Relaxed point defects in Sn5Se7 (C2/m)

Each is one defect in a periodic cell, named by the atoms that it adds and removes. Nearby atoms may have rearranged, and its site needn't be the most stable one. Unless it was free, the lattice is the bulk crystal's, which may come from another functional.

One Se vacancy (Se34Sn25), relaxed in r2SCAN+rVV10:
59
Lattice="-3.0264 0 12.0991 3.5864 -10.0276 12.0841 3.5864 10.0276 12.0841" pbc="T T T"
Sn 0.198 0.072 5.338
Se 1.72 -4.068 7.66
Se 1.643 0.025 7.763
Se 1.643 3.986 7.763
Se -2.162 0.028 9.576
Sn -0.286 -2.003 9.896
Sn -0.219 2.006 10.059
Se 1.743 -4.01 11.614
Se 1.739 -0.012 11.663
Se 1.739 4.023 11.663
Sn 3.586 -6.012 12.084
Sn 3.586 -2.024 12.084
Sn 3.586 2.006 12.084
Sn 3.586 6.035 12.084
Sn 3.586 10.023 12.084
Se -1.183 -2.007 12.569
Se -1.208 2.006 12.659
Sn 0.846 -4.014 14.287
Sn 0.871 0 14.352
Sn 0.871 4.011 14.352
Se 2.722 -6.045 14.608
Se 2.787 -2.02 14.674
Se 2.784 2.006 14.665
Se 2.787 6.031 14.674
Se -1.16 -1.949 16.524
Se -1.052 2.006 16.468
Sn 3.784 -6.089 17.422
Sn 3.936 -1.97 17.389
Sn 3.945 2.006 17.409
Sn 3.936 5.981 17.389
Se 2.073 -3.777 18.134
Se 2.073 0.008 18.134
Se 2.073 4.003 18.134
Se 2.073 7.788 18.134
Sn 0.362 -6.089 18.845
Sn 0.21 -1.97 18.879
Sn 0.202 2.006 18.858
Sn 0.21 5.981 18.879
Se 5.306 -1.949 19.744
Se 5.198 2.006 19.799
Se 1.359 -2.02 21.594
Se 1.362 2.006 21.603
Se 1.359 6.031 21.594
Se 1.424 -6.045 21.66
Sn 3.275 0 21.915
Sn 3.275 4.011 21.915
Sn 3.301 -4.014 21.981
Se 5.354 2.006 23.609
Se 5.329 -2.007 23.698
Se 2.408 -0.012 24.604
Se 2.408 4.023 24.604
Se 2.403 -4.01 24.653
Sn 4.365 2.006 26.208
Sn 4.432 -2.003 26.371
Se 6.309 0.028 26.692
Se 2.503 0.025 28.505
Se 2.503 3.986 28.505
Se 2.427 -4.068 28.608
Sn 3.949 0.072 30.929
